Relaxed surfaces of FeCo6Al5 (Cmmm)

Miller indices refer to the conventional cell with roughly a = 4.0 Å, b = 12.1 Å, c = 5.7 Å. A slab's termination, or an adsorbate's site, needn't be the most stable one. Unless it was free, the lattice is the bulk crystal's, which may come from another functional.

A (010) slab (20 Al, 24 Co and 4 Fe atoms), relaxed in RPBE:
48
Lattice="4.0817 0 0 0 11.4156 0 0 0 24.3707" pbc="T T F"
Al 0 0 7.048
Al 0 2.854 6.999
Al 0 5.708 7.048
Al 0 8.562 6.999
Co 2.041 1.423 7.153
Co 2.041 4.285 7.153
Co 2.041 7.13 7.153
Co 2.041 9.993 7.153
Fe 2.041 0 9.084
Co 0 1.417 9.139
Al 2.041 2.854 9.129
Co 0 4.291 9.139
Fe 2.041 5.708 9.084
Co 0 7.125 9.139
Al 2.041 8.562 9.129
Co 0 9.999 9.139
Al 0 0 11.153
Co 2.041 1.418 11.157
Al 0 2.854 11.176
Co 2.041 4.29 11.157
Al 0 5.708 11.153
Co 2.041 7.125 11.157
Al 0 8.562 11.176
Co 2.041 9.998 11.157
Al 2.041 0 13.218
Co 0 1.418 13.214
Al 2.041 2.854 13.194
Co 0 4.29 13.214
Al 2.041 5.708 13.218
Co 0 7.125 13.214
Al 2.041 8.562 13.194
Co 0 9.998 13.214
Co 2.041 1.417 15.232
Al 0 2.854 15.242
Co 2.041 4.291 15.232
Co 2.041 7.125 15.232
Al 0 8.562 15.242
Co 2.041 9.999 15.232
Fe 0 0 15.287
Fe 0 5.708 15.287
Co 0 1.423 17.218
Co 0 4.285 17.218
Co 0 7.13 17.218
Co 0 9.993 17.218
Al 2.041 0 17.323
Al 2.041 5.708 17.323
Al 2.041 2.854 17.372
Al 2.041 8.562 17.372

A (010) slab with H added as an adsorbate (40 Al, 48 Co, 8 Fe and 1 H atoms), relaxed in RPBE with the first 48 atoms held:
97
Lattice="8.1635 0 0 0 11.4156 0 0 0 24.3707" pbc="T T F"
Al 0 2.854 5.749
Al 4.082 2.854 5.749
Al 0 8.562 5.749
Al 4.082 8.562 5.749
Al 0 0 5.798
Al 4.082 0 5.798
Al 0 5.708 5.798
Al 4.082 5.708 5.798
Co 2.041 1.423 5.903
Co 6.123 1.423 5.903
Co 2.041 4.285 5.903
Co 6.123 4.285 5.903
Co 2.041 7.13 5.903
Co 6.123 7.13 5.903
Co 2.041 9.993 5.903
Co 6.123 9.993 5.903
Fe 2.041 0 7.834
Fe 6.123 0 7.834
Fe 2.041 5.708 7.834
Fe 6.123 5.708 7.834
Co 0 1.417 7.889
Co 4.082 1.417 7.889
Al 2.041 2.854 7.879
Al 6.123 2.854 7.879
Co 0 4.291 7.889
Co 4.082 4.291 7.889
Co 0 7.125 7.889
Co 4.082 7.125 7.889
Al 2.041 8.562 7.879
Al 6.123 8.562 7.879
Co 0 9.999 7.889
Co 4.082 9.999 7.889
Al 0 0 9.903
Al 4.082 0 9.903
Co 2.041 1.418 9.907
Co 6.123 1.418 9.907
Al 0 2.854 9.926
Al 4.082 2.854 9.926
Co 2.041 4.29 9.907
Co 6.123 4.29 9.907
Al 0 5.708 9.903
Al 4.082 5.708 9.903
Co 2.041 7.125 9.907
Co 6.123 7.125 9.907
Al 0 8.562 9.926
Al 4.082 8.562 9.926
Co 2.041 9.998 9.907
Co 6.123 9.998 9.907
Al 2.039 2.853 11.947
Al 6.123 2.853 11.947
Al 2.039 8.561 11.943
Al 6.122 8.561 11.942
Al 2.042 0 11.968
Al 6.12 0 11.967
Co -0.001 1.412 11.97
Co 4.081 1.419 11.963
Co -0.001 4.294 11.97
Co 4.081 4.287 11.963
Al 2.042 5.706 11.968
Al 6.12 5.706 11.967
Co 4.081 7.123 11.963
Co 8.162 7.119 11.957
Co 4.081 9.998 11.963
Co 8.162 10.002 11.957
Fe 4.08 0.005 14.031
Co 2.038 1.413 13.986
Co 6.123 1.414 13.985
Al -0.001 2.852 13.998
Al 4.08 2.852 13.995
Co 2.038 4.292 13.986
Co 6.123 4.291 13.985
Fe 4.08 5.7 14.031
Fe 8.162 5.709 14.037
Co 2.04 7.129 13.982
Co 6.122 7.126 13.979
Al 4.082 8.56 13.983
Al 8.161 8.56 13.961
Co 2.04 9.992 13.982
Co 6.122 9.994 13.979
Fe 8.162 11.411 14.037
Co 4.079 1.413 15.968
Co 8.161 1.412 15.972
Co 4.079 4.29 15.968
Co 8.161 4.291 15.972
Co 4.078 7.119 15.956
Co 8.157 7.188 15.972
Co 8.157 9.932 15.971
Co 4.078 10.001 15.956
Al 2.041 2.852 16.124
Al 6.118 2.852 16.123
Al 2.027 5.72 16.076
Al 6.132 5.72 16.074
Al 2.092 8.56 16.099
Al 6.073 8.56 16.099
Al 2.027 11.4 16.076
Al 6.132 11.4 16.074
H 0.266 8.56 16.948

A (010) slab with CO added as an adsorbate (40 Al, 1 C, 48 Co, 8 Fe and 1 O atoms, net moment 0.9 μB), relaxed in RPBE with the first 48 atoms held:
98
Lattice="8.1635 0 0 0 11.4156 0 0 0 24.3707" pbc="T T F"
Al 0 2.854 5.749
Al 4.082 2.854 5.749
Al 0 8.562 5.749
Al 4.082 8.562 5.749
Al 0 0 5.798
Al 4.082 0 5.798
Al 0 5.708 5.798
Al 4.082 5.708 5.798
Co 2.041 1.423 5.903
Co 6.123 1.423 5.903
Co 2.041 4.285 5.903
Co 6.123 4.285 5.903
Co 2.041 7.13 5.903
Co 6.123 7.13 5.903
Co 2.041 9.993 5.903
Co 6.123 9.993 5.903
Fe 2.041 0 7.834
Fe 6.123 0 7.834
Fe 2.041 5.708 7.834
Fe 6.123 5.708 7.834
Co 0 1.417 7.889
Co 4.082 1.417 7.889
Al 2.041 2.854 7.879
Al 6.123 2.854 7.879
Co 0 4.291 7.889
Co 4.082 4.291 7.889
Co 0 7.125 7.889
Co 4.082 7.125 7.889
Al 2.041 8.562 7.879
Al 6.123 8.562 7.879
Co 0 9.999 7.889
Co 4.082 9.999 7.889
Al 0 0 9.903
Al 4.082 0 9.903
Co 2.041 1.418 9.907
Co 6.123 1.418 9.907
Al 0 2.854 9.926
Al 4.082 2.854 9.926
Co 2.041 4.29 9.907
Co 6.123 4.29 9.907
Al 0 5.708 9.903
Al 4.082 5.708 9.903
Co 2.041 7.125 9.907
Co 6.123 7.125 9.907
Al 0 8.562 9.926
Al 4.082 8.562 9.926
Co 2.041 9.998 9.907
Co 6.123 9.998 9.907
Al 2.041 2.853 11.944
Al 6.123 2.853 11.944
Al 2.039 8.563 11.946
Al 6.125 8.563 11.946
Al 2.041 0.002 11.965
Al 6.123 0.002 11.965
Co 0 1.418 11.961
Co 4.082 1.418 11.961
Co 0 4.294 11.966
Co 4.082 4.29 11.961
Al 2.043 5.709 11.966
Al 6.121 5.709 11.966
Co 0 7.125 11.965
Co 4.082 7.126 11.97
Co 0 9.998 11.965
Co 4.082 10 11.961
Fe 0.001 0.005 14.035
Fe 4.082 0.004 14.032
Co 2.041 1.418 13.98
Co 6.124 1.418 13.98
Al 0.001 2.851 13.991
Al 4.082 2.853 13.99
Co 2.041 4.292 13.978
Co 6.124 4.292 13.978
Fe 0.001 5.691 14.02
Fe 4.082 5.701 14.031
Co 2.022 7.127 13.991
Co 6.143 7.127 13.991
Al 0.001 8.56 14
Al 4.082 8.565 13.982
Co 2.039 10.003 13.976
Co 6.126 10.003 13.976
Co 4.083 7.133 15.939
Co 0.001 1.426 15.97
Co 4.083 1.425 15.966
Co 0.001 4.275 15.968
Co 4.083 4.289 15.961
Co 0.001 10.003 15.955
Co 4.083 9.99 15.961
Al 2.048 0 16.073
Al 6.118 0 16.073
Al 2.047 2.855 16.123
Al 6.118 2.855 16.123
Al 2.053 5.714 16.057
Al 6.113 5.714 16.057
Co 0.001 7.129 16.109
Al 2.064 8.56 16.093
Al 6.101 8.561 16.093
C 0.001 7.17 17.855
O 0.001 7.19 19.022
